Relaxed structures from a DFT study of Cu(CH3N(CH3)CH2C(CH3)O) adsorbed on Cu(111)

They can include metastable forms and reference structures, such as a clean host or a free molecule. Learned potentials proposed many of the starting structures, and made any amorphous part.

A slab (C5Cu65H11NO), relaxed in rev-vdW-DF2 with the first 32 atoms held:
83
Lattice="10.2041 0 0 -5.102 8.837 0 0 0 25" pbc="T T F"
Cu 1.276 0.736 6
Cu 3.826 0.736 6
Cu 6.378 0.736 6
Cu 8.929 0.736 6
Cu 0 2.946 6
Cu 2.551 2.946 6
Cu 5.102 2.946 6
Cu 7.653 2.946 6
Cu -1.276 5.155 6
Cu 1.275 5.155 6
Cu 3.826 5.155 6
Cu 6.378 5.155 6
Cu -2.551 7.364 6
Cu 0 7.364 6
Cu 2.551 7.364 6
Cu 5.102 7.364 6
Cu 0 0 8.083
Cu 2.551 0 8.083
Cu 5.102 0 8.083
Cu 7.653 0 8.083
Cu -1.276 2.209 8.083
Cu 1.275 2.209 8.083
Cu 3.826 2.209 8.083
Cu 6.378 2.209 8.083
Cu -2.551 4.418 8.083
Cu 0 4.418 8.083
Cu 2.551 4.418 8.083
Cu 5.102 4.418 8.083
Cu -3.827 6.628 8.083
Cu -1.276 6.628 8.083
Cu 1.276 6.628 8.083
Cu 3.826 6.628 8.083
Cu -0.027 1.493 10.139
Cu 7.621 1.49 10.145
Cu 3.797 3.699 10.148
Cu -3.854 8.116 10.142
Cu 3.798 8.114 10.136
Cu 2.519 1.492 10.156
Cu 5.068 1.493 10.154
Cu -1.305 3.7 10.159
Cu 1.243 3.697 10.161
Cu 6.343 3.704 10.151
Cu -2.585 5.914 10.165
Cu -0.032 5.91 10.157
Cu 2.52 5.908 10.153
Cu 5.071 5.914 10.159
Cu -1.313 8.119 10.166
Cu 1.241 8.12 10.155
Cu 1.261 0.763 12.209
Cu 3.798 0.761 12.227
Cu 6.337 0.76 12.221
Cu 8.873 0.766 12.185
Cu -0.035 2.961 12.229
Cu 2.522 2.973 12.221
Cu 5.067 2.968 12.23
Cu 7.609 2.971 12.21
Cu -1.313 5.177 12.225
Cu 1.238 5.176 12.226
Cu 3.789 5.17 12.214
Cu 6.341 5.17 12.229
Cu -0.038 7.385 12.228
Cu 2.513 7.386 12.203
Cu 5.07 7.37 12.225
Cu -2.597 7.391 12.257
Cu -0.017 0.05 14.11
H 2.423 7.348 14.8
H 7.739 3.527 14.952
H 7.414 0.758 15.216
O -0.049 2.005 15.365
H 3.732 6.341 15.461
C 3.098 7.216 15.659
C 8.994 2.055 15.769
N 3.948 8.412 15.813
C 8.256 3.343 15.92
C 8.213 0.771 15.986
H -1.252 4.174 16.079
H 2.497 7.038 16.572
H 7.486 3.304 16.704
H 5.485 7.346 16.778
H 7.711 0.786 16.976
C 4.858 8.229 16.961
H 0.403 0.269 17.072
H 4.282 8.072 17.895

A slab (C5Cu65H11NO), relaxed in rev-vdW-DF2 with the first 32 atoms held:
83
Lattice="10.2041 0 0 -5.102 8.837 0 0 0 25" pbc="T T F"
Cu 1.276 0.736 6
Cu 3.826 0.736 6
Cu 6.378 0.736 6
Cu 8.929 0.736 6
Cu 0 2.946 6
Cu 2.551 2.946 6
Cu 5.102 2.946 6
Cu 7.653 2.946 6
Cu -1.276 5.155 6
Cu 1.275 5.155 6
Cu 3.826 5.155 6
Cu 6.378 5.155 6
Cu -2.551 7.364 6
Cu 0 7.364 6
Cu 2.551 7.364 6
Cu 5.102 7.364 6
Cu 0 0 8.083
Cu 2.551 0 8.083
Cu 5.102 0 8.083
Cu 7.653 0 8.083
Cu -1.276 2.209 8.083
Cu 1.275 2.209 8.083
Cu 3.826 2.209 8.083
Cu 6.378 2.209 8.083
Cu -2.551 4.418 8.083
Cu 0 4.418 8.083
Cu 2.551 4.418 8.083
Cu 5.102 4.418 8.083
Cu -3.827 6.628 8.083
Cu -1.276 6.628 8.083
Cu 1.276 6.628 8.083
Cu 3.826 6.628 8.083
Cu -0.031 1.492 10.145
Cu 7.618 1.494 10.138
Cu 1.246 3.705 10.147
Cu 1.241 8.116 10.143
Cu 3.792 8.115 10.135
Cu 2.521 1.493 10.155
Cu 5.072 1.489 10.154
Cu -1.31 3.701 10.157
Cu 3.792 3.699 10.151
Cu 6.347 3.697 10.161
Cu -2.582 5.911 10.156
Cu -0.031 5.915 10.164
Cu 2.516 5.915 10.159
Cu 5.069 5.909 10.154
Cu -3.856 8.121 10.154
Cu -1.302 8.118 10.166
Cu 1.241 0.761 12.22
Cu 3.782 0.76 12.227
Cu 6.321 0.764 12.213
Cu 8.912 0.768 12.18
Cu -0.03 2.973 12.208
Cu 2.51 2.969 12.228
Cu 5.058 2.972 12.218
Cu 7.617 2.963 12.232
Cu -1.311 5.177 12.228
Cu 1.236 5.171 12.229
Cu 3.788 5.172 12.211
Cu 6.342 5.177 12.222
Cu -2.587 7.386 12.228
Cu 2.507 7.372 12.228
Cu 5.065 7.389 12.205
Cu -0.029 7.39 12.254
Cu 7.607 0.056 14.112
H 5.086 7.222 14.801
H 0.004 3.422 14.945
H 0.205 0.632 15.205
O 7.733 2.001 15.357
H 3.734 6.284 15.477
C 4.411 7.128 15.666
C 8.895 2.001 15.764
N 3.622 8.365 15.818
C -0.516 3.256 15.916
C 9.618 0.684 15.981
H -1.176 4.116 16.08
H 5.009 6.927 16.577
H 0.255 3.183 16.696
H 2.035 7.384 16.793
H -0.076 0.679 16.967
C 2.709 8.233 16.97
H 7.211 0.306 17.081
H 3.28 8.049 17.902

A slab (C5Cu65H11NO), relaxed in rev-vdW-DF2 with the first 32 atoms held:
83
Lattice="10.2041 0 0 -5.102 8.837 0 0 0 25" pbc="T T F"
Cu 1.276 0.736 6
Cu 3.826 0.736 6
Cu 6.378 0.736 6
Cu 8.929 0.736 6
Cu 0 2.946 6
Cu 2.551 2.946 6
Cu 5.102 2.946 6
Cu 7.653 2.946 6
Cu -1.276 5.155 6
Cu 1.275 5.155 6
Cu 3.826 5.155 6
Cu 6.378 5.155 6
Cu -2.551 7.364 6
Cu 0 7.364 6
Cu 2.551 7.364 6
Cu 5.102 7.364 6
Cu 0 0 8.083
Cu 2.551 0 8.083
Cu 5.102 0 8.083
Cu 7.653 0 8.083
Cu -1.276 2.209 8.083
Cu 1.275 2.209 8.083
Cu 3.826 2.209 8.083
Cu 6.378 2.209 8.083
Cu -2.551 4.418 8.083
Cu 0 4.418 8.083
Cu 2.551 4.418 8.083
Cu 5.102 4.418 8.083
Cu -3.827 6.628 8.083
Cu -1.276 6.628 8.083
Cu 1.276 6.628 8.083
Cu 3.826 6.628 8.083
Cu 5.073 1.494 10.147
Cu -2.585 5.905 10.134
Cu 5.068 5.906 10.143
Cu -3.861 8.121 10.138
Cu -1.305 8.12 10.144
Cu -0.03 1.487 10.161
Cu 2.517 1.49 10.157
Cu 7.62 1.489 10.151
Cu -1.308 3.698 10.154
Cu 1.246 3.701 10.156
Cu 3.797 3.705 10.164
Cu 6.343 3.705 10.158
Cu -0.029 5.911 10.154
Cu 2.526 5.908 10.166
Cu 1.246 8.12 10.155
Cu 3.798 8.115 10.155
Cu 1.241 0.752 12.232
Cu 3.797 0.763 12.208
Cu 6.338 0.758 12.228
Cu 8.886 0.761 12.218
Cu -0.034 2.966 12.222
Cu 2.516 2.966 12.228
Cu 5.064 2.96 12.228
Cu 7.615 2.961 12.21
Cu -1.312 5.179 12.204
Cu 1.24 5.175 12.227
Cu 6.335 5.16 12.225
Cu -2.566 7.395 12.178
Cu -0.033 7.388 12.22
Cu 2.508 7.387 12.227
Cu 5.048 7.389 12.217
Cu 3.798 5.18 12.254
Cu 6.344 6.675 14.111
H -1.28 4.993 14.79
H 3.876 1.182 14.943
H -1.049 7.235 15.196
O -3.716 8.625 15.367
H 7.565 4.06 15.459
C -1.957 4.899 15.653
N -2.739 6.14 15.81
C -2.552 8.613 15.765
C 3.357 1.022 15.915
C -1.838 7.29 15.974
H 2.707 1.889 16.081
H -1.362 4.689 16.563
H 4.129 0.939 16.693
H 5.879 5.16 16.788
C 6.555 6.008 16.965
H -1.325 7.278 16.959
H 5.957 6.919 17.078
H -3.076 5.822 17.895

A slab (C5Cu65H11NO), relaxed in rev-vdW-DF2 with the first 32 atoms held:
83
Lattice="10.2041 0 0 -5.102 8.837 0 0 0 25" pbc="T T F"
Cu 1.276 0.736 6
Cu 3.826 0.736 6
Cu 6.378 0.736 6
Cu 8.929 0.736 6
Cu 0 2.946 6
Cu 2.551 2.946 6
Cu 5.102 2.946 6
Cu 7.653 2.946 6
Cu -1.276 5.155 6
Cu 1.275 5.155 6
Cu 3.826 5.155 6
Cu 6.378 5.155 6
Cu -2.551 7.364 6
Cu 0 7.364 6
Cu 2.551 7.364 6
Cu 5.102 7.364 6
Cu 0 0 8.083
Cu 2.551 0 8.083
Cu 5.102 0 8.083
Cu 7.653 0 8.083
Cu -1.276 2.209 8.083
Cu 1.275 2.209 8.083
Cu 3.826 2.209 8.083
Cu 6.378 2.209 8.083
Cu -2.551 4.418 8.083
Cu 0 4.418 8.083
Cu 2.551 4.418 8.083
Cu 5.102 4.418 8.083
Cu -3.827 6.628 8.083
Cu -1.276 6.628 8.083
Cu 1.276 6.628 8.083
Cu 3.826 6.628 8.083
Cu -1.308 3.698 10.144
Cu -2.584 5.913 10.136
Cu -0.027 5.912 10.136
Cu -1.307 8.122 10.143
Cu -0.029 1.486 10.151
Cu 2.524 1.487 10.165
Cu 5.067 1.486 10.165
Cu 7.622 1.488 10.151
Cu 1.245 3.703 10.158
Cu 3.797 3.699 10.156
Cu 6.347 3.697 10.152
Cu 2.518 5.911 10.16
Cu 5.071 5.911 10.154
Cu -3.85 8.116 10.16
Cu 1.243 8.121 10.156
Cu 3.795 8.121 10.153
Cu 1.237 0.76 12.23
Cu 6.348 0.766 12.227
Cu 8.894 0.76 12.228
Cu -0.036 2.959 12.209
Cu 2.516 2.966 12.223
Cu 5.066 2.966 12.23
Cu 7.616 2.961 12.221
Cu -1.313 5.151 12.178
Cu 1.233 5.181 12.228
Cu 3.79 5.175 12.223
Cu 6.343 5.173 12.203
Cu -2.594 7.393 12.236
Cu -0.022 7.404 12.209
Cu 2.522 7.39 12.218
Cu 5.064 7.387 12.214
Cu 3.791 0.748 12.253
Cu -1.256 6.624 14.111
H 6.384 4.936 14.796
H 0.742 2.846 14.948
H -1.862 3.82 15.197
O 0.489 5.698 15.364
H 6.077 6.553 15.473
C 6.573 5.592 15.66
C 0.007 4.638 15.762
N -2.18 5.809 15.812
C 0.821 3.396 15.912
C -1.491 4.52 15.974
H 1.88 3.64 16.061
H 6.146 5.127 16.571
H 0.444 2.732 16.703
H -2.436 7.654 16.793
H -1.707 4.057 16.96
C -1.93 6.695 16.966
H -0.854 6.876 17.074
H -2.326 6.244 17.898

A slab (C5Cu65H11NO), relaxed in rev-vdW-DF2 with the first 32 atoms held:
83
Lattice="10.2041 0 0 -5.102 8.837 0 0 0 25" pbc="T T F"
Cu 1.276 0.736 6
Cu 3.826 0.736 6
Cu 6.378 0.736 6
Cu 8.929 0.736 6
Cu 0 2.946 6
Cu 2.551 2.946 6
Cu 5.102 2.946 6
Cu 7.653 2.946 6
Cu -1.276 5.155 6
Cu 1.275 5.155 6
Cu 3.826 5.155 6
Cu 6.378 5.155 6
Cu -2.551 7.364 6
Cu 0 7.364 6
Cu 2.551 7.364 6
Cu 5.102 7.364 6
Cu 0 0 8.083
Cu 2.551 0 8.083
Cu 5.102 0 8.083
Cu 7.653 0 8.083
Cu -1.276 2.209 8.083
Cu 1.275 2.209 8.083
Cu 3.826 2.209 8.083
Cu 6.378 2.209 8.083
Cu -2.551 4.418 8.083
Cu 0 4.418 8.083
Cu 2.551 4.418 8.083
Cu 5.102 4.418 8.083
Cu -3.827 6.628 8.083
Cu -1.276 6.628 8.083
Cu 1.276 6.628 8.083
Cu 3.826 6.628 8.083
Cu -0.029 1.487 10.148
Cu -0.029 5.904 10.136
Cu 2.524 5.906 10.141
Cu -1.307 8.117 10.147
Cu 1.248 8.12 10.139
Cu 2.518 1.493 10.152
Cu 5.072 1.49 10.159
Cu 7.621 1.487 10.16
Cu -1.306 3.698 10.153
Cu 1.245 3.702 10.157
Cu 3.793 3.704 10.166
Cu 6.345 3.7 10.157
Cu -2.586 5.91 10.154
Cu 5.064 5.908 10.166
Cu -3.86 8.119 10.155
Cu 3.795 8.118 10.156
Cu 1.241 0.756 12.23
Cu 3.784 0.759 12.213
Cu 6.342 0.751 12.228
Cu 8.9 0.762 12.22
Cu -0.038 2.957 12.212
Cu 2.516 2.958 12.23
Cu 5.065 2.966 12.227
Cu 7.616 2.965 12.225
Cu -1.313 5.175 12.201
Cu 1.244 5.154 12.218
Cu 6.34 5.174 12.228
Cu -2.59 7.386 12.222
Cu -0.053 7.391 12.188
Cu 2.536 7.389 12.209
Cu 5.074 7.386 12.227
Cu 3.779 5.18 12.258
Cu 1.27 6.649 14.108
H -1.402 5.091 14.778
H 3.949 1.274 14.985
H -1.506 7.333 15.225
H -0.095 4.072 15.425
O 1.244 8.562 15.374
C -0.726 4.946 15.635
N 0.127 6.137 15.804
C 0.084 8.616 15.785
C 4.461 1.071 15.952
C -0.704 7.335 15.991
H 5.166 1.893 16.124
H -1.326 4.758 16.547
H 3.69 1.03 16.734
H 1.663 5.054 16.751
C 1.038 5.935 16.948
H -1.202 7.343 16.984
H 1.688 6.809 17.071
H 0.463 5.766 17.88
